Relaxed crystal structures

Sb2TeSe2 (R-3m), relaxed in r2SCAN+rVV10:
{"group": "R-3m", "cell": {"a": 4.115, "c": 59.508}, "sites": [["Te", "6c", 0, 0, 0.3601], ["Sb", "6c", 0, 0, 0.0566], ["Se", "6c", 0, 0, 0.754], ["Sb", "6c", 0, 0, 0.4516], ["Se", "6c", 0, 0, 0.1432]]}
